Relaxed structures: P42/mnm CrO2(110) on Fm-3m CoSi2(111)

4 cells of CrO2(110) on 6 of CoSi2(111), with [1-10] along [1-21]; the film is strained by +4.3% and −3.4% in the plane and −0.5% along its normal. The learned potential PET-MAD placed the film on the substrate, for up to three pairs of terminations. DFT then relaxed up to 6 Å on each side of the interface, with the rest of the substrate held and the rest of the film rigid, and the same atoms of each slab alone.

The strained slab of P42/mnm CrO2(110) alone (32 Cr and 64 O atoms), relaxed in r2SCAN+rVV10:
96
Lattice="0 6.5009 0 -11.2598 0 0 0 0 25.6" pbc="T T F"
O -9.376 0.661 6.878
O -6.561 0.661 6.878
O -3.746 0.661 6.878
O -0.931 0.661 6.878
Cr -10.784 0.662 7.96
Cr -7.969 0.662 7.961
Cr -5.154 0.662 7.96
Cr -2.339 0.662 7.961
O -10.777 2.677 7.963
O -7.963 2.677 7.964
O -5.147 2.677 7.964
O -2.333 2.677 7.963
O -10.777 5.146 7.964
O -7.962 5.146 7.964
O -5.147 5.146 7.964
O -2.332 5.146 7.964
Cr -9.37 3.912 8.23
Cr -6.555 3.912 8.23
Cr -3.74 3.912 8.23
Cr -0.925 3.912 8.23
O -9.374 0.661 9.299
O -6.559 0.661 9.299
O -3.744 0.661 9.299
O -0.929 0.661 9.299
O -9.374 3.914 9.981
O -6.559 3.914 9.981
O -3.744 3.914 9.981
O -0.929 3.914 9.981
Cr -9.372 0.662 11.174
Cr -6.557 0.662 11.174
Cr -3.742 0.662 11.174
Cr -0.927 0.662 11.174
O -10.778 1.943 11.22
O -7.963 1.943 11.22
O -5.148 1.943 11.219
O -2.333 1.943 11.22
O -10.778 5.88 11.219
O -7.963 5.88 11.219
O -5.148 5.88 11.219
O -2.333 5.88 11.219
Cr -10.781 3.914 11.265
Cr -7.966 3.914 11.265
Cr -5.151 3.914 11.265
Cr -2.336 3.914 11.265
O -9.374 3.913 12.474
O -6.559 3.913 12.474
O -3.744 3.913 12.474
O -0.929 3.913 12.474
O -9.374 0.662 13.126
O -6.559 0.662 13.126
O -3.744 0.662 13.126
O -0.929 0.662 13.126
Cr -10.781 0.662 14.35
Cr -7.966 0.662 14.35
Cr -5.152 0.662 14.35
Cr -2.337 0.662 14.35
O -10.781 2.63 14.35
O -7.966 2.63 14.35
O -5.152 2.63 14.35
O -2.337 2.63 14.35
Cr -9.374 3.913 14.35
Cr -6.559 3.913 14.35
Cr -3.744 3.913 14.35
Cr -0.929 3.913 14.35
O -10.781 5.196 14.35
O -7.966 5.196 14.35
O -5.152 5.196 14.35
O -2.337 5.196 14.35
O -9.374 0.662 15.574
O -6.559 0.662 15.574
O -3.744 0.662 15.574
O -0.929 0.662 15.574
O -9.374 3.913 16.226
O -6.559 3.913 16.226
O -3.744 3.913 16.226
O -0.929 3.913 16.226
Cr -9.374 0.662 17.45
Cr -6.559 0.662 17.45
Cr -3.744 0.662 17.45
Cr -0.929 0.662 17.45
O -10.781 1.945 17.45
O -7.966 1.945 17.45
O -5.152 1.945 17.45
O -2.337 1.945 17.45
Cr -10.781 3.913 17.45
Cr -7.966 3.913 17.45
Cr -5.152 3.913 17.45
Cr -2.337 3.913 17.45
O -10.781 5.88 17.45
O -7.966 5.88 17.45
O -5.152 5.88 17.45
O -2.337 5.88 17.45
O -9.374 3.913 18.674
O -6.559 3.913 18.674
O -3.744 3.913 18.674
O -0.929 3.913 18.674
